Relaxed point defects in Ga4SnSb2Se (I-42m)

Each is one defect in a periodic cell, named by the atoms that it adds and removes. Nearby atoms may have rearranged, and its site needn't be the most stable one. Unless it was free, the lattice is the bulk crystal's, which may come from another functional.

P in place of one Sb atom (Ga64PSb31Se16Sn16), relaxed in r2SCAN+rVV10:
128
Lattice="12.0635 12.0635 0 -12.0635 12.0635 0 0 12.0635 12.081" pbc="T T T"
Se -2.963 3.012 0.046
Se 2.973 3.034 0.042
Sn -0.013 5.992 0.031
Se -9.039 9.052 0.004
Se -3.021 9.06 0.001
Se 3.021 9.055 0.005
Se 9.053 9.057 0.004
Sn -12.047 12.083 0.031
Sn 0.001 12.053 -0.001
Sn 6.038 12.062 0.004
Se -3.013 15.089 0.001
Se 3.019 15.087 0.002
Sn -6.028 18.081 0.001
Sn 0.003 18.087 0
Sn 6.037 18.079 -0.001
Ga 4.491 7.53 1.474
Ga -1.535 7.556 1.467
Ga -4.513 10.541 1.481
Ga 1.523 10.534 1.48
Ga 7.581 10.562 1.482
Ga -7.567 13.59 1.462
Ga -1.525 13.585 1.471
Ga 4.505 13.585 1.477
Ga -4.505 16.567 1.483
Ga 1.526 16.568 1.479
Ga 7.568 16.56 1.469
Ga -1.52 19.621 1.474
Ga 4.514 19.612 1.473
Ga 1.535 22.598 1.48
Ga 1.373 4.414 1.608
Ga 10.696 13.67 1.607
Sb -2.974 5.984 3.013
Sb -0.003 9.036 3.017
Sb 6.033 9.043 3.013
Sb -9.077 12.097 3.022
Sb -3.011 12.058 3.021
Sb 3.019 12.054 3.022
Sb -6.039 15.073 3.018
Sb -0.001 15.073 3.019
Sb 6.036 15.072 3.019
Sb -9.083 18.051 3.023
Sb -3.008 18.091 3.021
Sb 3.023 18.086 3.022
Sb -0.002 21.113 3.024
Sb 6.03 21.106 3.026
Sb -2.968 24.158 3.028
P 0.004 27.136 3.02
Ga 10.665 16.447 4.433
Ga 1.409 25.77 4.433
Ga 1.487 7.51 4.567
Ga -1.485 10.571 4.567
Ga 4.541 10.562 4.568
Ga 7.523 13.545 4.565
Ga -4.538 13.556 4.56
Ga 1.494 13.553 4.563
Ga -7.516 16.61 4.57
Ga -1.486 16.602 4.571
Ga 4.547 16.597 4.57
Ga -4.533 19.591 4.56
Ga 1.494 19.583 4.56
Ga 7.549 19.567 4.56
Ga -1.479 22.647 4.587
Ga 4.523 22.653 4.573
Sn -3.007 9.038 6.04
Se -6.028 12.073 6.041
Se 0.002 12.072 6.042
Se 6.03 12.066 6.041
Sn -9.075 15.086 6.01
Sn -3.013 15.072 6.041
Sn 3.02 15.069 6.042
Se -6.026 18.11 6.039
Se 0.004 18.103 6.043
Se 6.034 18.106 6.038
Se 12.056 18.057 5.999
Sn -9.052 21.096 6.038
Sn -3.007 21.104 6.044
Sn 3.014 21.101 6.04
Se 0.017 24.185 6.004
Sn -2.986 27.124 6.01
Ga 1.491 10.569 7.512
Ga -1.487 13.556 7.521
Ga 4.544 13.552 7.522
Ga -4.543 16.601 7.512
Ga 1.492 16.6 7.513
Ga 7.544 16.604 7.486
Ga -7.524 19.584 7.518
Ga -1.487 19.583 7.526
Ga 4.542 19.587 7.523
Ga 10.582 19.568 7.504
Ga -4.541 22.631 7.512
Ga 1.486 22.646 7.496
Ga 7.526 22.632 7.516
Ga -1.487 25.609 7.515
Ga 4.519 25.615 7.496
Ga 1.484 28.672 7.506
Sb -3.015 12.064 9.062
Sb 0.008 15.073 9.066
Sb -3.018 18.087 9.061
Sb 3.015 18.087 9.062
Sb -6.028 21.102 9.061
Sb 0.012 21.097 9.073
Sb 6.039 21.105 9.064
Sb -9.049 24.122 9.06
Sb -3.016 24.119 9.058
Sb 3.011 24.121 9.057
Sb -6.018 27.143 9.053
Sb 0.005 27.134 9.057
Sb 6.031 27.128 9.053
Sb -3.012 30.151 9.056
Sb 3.013 30.151 9.057
Sb 0.002 33.177 9.068
Ga 1.538 13.59 10.616
Ga -1.53 16.562 10.606
Ga 4.496 16.564 10.617
Ga -4.504 19.616 10.611
Ga 1.531 19.594 10.638
Ga 7.563 19.616 10.61
Ga -7.553 22.6 10.602
Ga -1.523 22.598 10.601
Ga 4.514 22.604 10.604
Ga 10.543 22.625 10.627
Ga 1.528 25.65 10.611
Ga -4.502 25.651 10.608
Ga 7.58 25.658 10.63
Ga -1.519 28.63 10.601
Ga 4.51 28.629 10.598
Ga 1.53 31.682 10.609
Sn -6.033 24.123 12.079
